Computed properties of Sc2O2ClI (P4mm)

Sc2O2ClI was built from La2O2ClI (P4mm; itself a constructed crystal) by replacing La by Sc.

How was it computed?
r2SCAN: meta-GGA DFT (VASP), gave the structure
HSE06: hybrid DFT (VASP), at the r2SCAN geometry
PBEsol: plane-wave DFT (VASP), relaxed for itself

Computing times, on virtual CPUs of a shared Intel Xeon server
Method | k-points | One run
r2SCAN (VASP) | 6×6×3 | not given
PBEsol (VASP) | 6×6×3 | not given
MS2 (GPAW) | 6×6×3 | 3.3 min on 2 CPUs
mBEEF (VASP) | 6×6×3 | not given
HSE06 (VASP) | 3×3×2 | not given
HSE12s (VASP) | 3×3×2 | not given
HSE06+BSE (VASP) | 7×7×4 | not given
One run is the wall time to compute the 6-atom cell from scratch, at fixed geometry with those k-points, plus any analysis of its bands, orbitals and charges, which differs between methods. The time of a method with +BSE in its name includes its semilocal bands and screening, but not the run whose gap it borrows.

A machine-learned potential finds that this structure, once disturbed, distorts and gains at least 90 meV per atom. Spin-orbit coupling is left out of the properties listed below, though the crystal holds I. The formation energy's elemental references include the I2 molecule.

What does the calculation predict?
Property | r2SCAN | HSE06 | PBEsol
Band gap (eV) | 2.41 | 3.13 | 2.04
Formation energy (eV/atom) | −3.008 | n/a | −2.818
Volume per atom (Å³) | 19.25 | n/a | 18.59
Harmonic-mean electron mass (m_e) | 3.759 | n/a | 2.654
Harmonic-mean hole mass (m_e) | 0.58 | n/a | 0.55
Mean electronic permittivity | n/a | n/a | 5.18

In r2SCAN the gap is indirect; the valence edge is mainly I p; the conduction edge is mainly Sc d. The machine-learned potential PET-OMAD-S has no result, as it relaxes the parent to another structure. Excitons were added by the Bethe-Salpeter equation (HSE06+BSE, in VASP), on r2SCAN bands moved rigidly to the gap of HSE06. In tests, such excitons' binding energies lay 10 to 90% above those of published calculations. The ions are held still. In a polar crystal their screening weakens the real binding, at times severalfold if it is well under 1 eV. The equation's k-mesh and limited bands can put its refractive index 5% off, or 10% near the absorption edge. HSE06's gap is often 1 to 3 eV too narrow in a wide-gap crystal, and about 1 eV in a thin film, which puts the excitons too low by as much, and an index up to 15% too high. In HSE06+BSE, the lowest direct exciton's binding energy is 0.53 eV and the mean refractive index at 589 nm is 2.36. The binding energy counts from the smallest direct gap, and that exciton is dark or weak.

What is known of its stability?
At 0 K, PBEsol finds it unstable, with imaginary vibration at the zone centre (down to 41i cm⁻¹).

Where are the atoms?
The crystal is tetragonal (P4mm). Its primitive cell in fractional coordinates:
a, b, c = 3.654, 3.654, 8.651 Å; α, β, γ = 90°, 90°, 90°
O 0.5 0 0.1502
O 0 0.5 0.1502
Cl 0.5 0.5 0.8598
I 0 0 0.486
Sc 0 0 0.0326
Sc 0.5 0.5 0.2678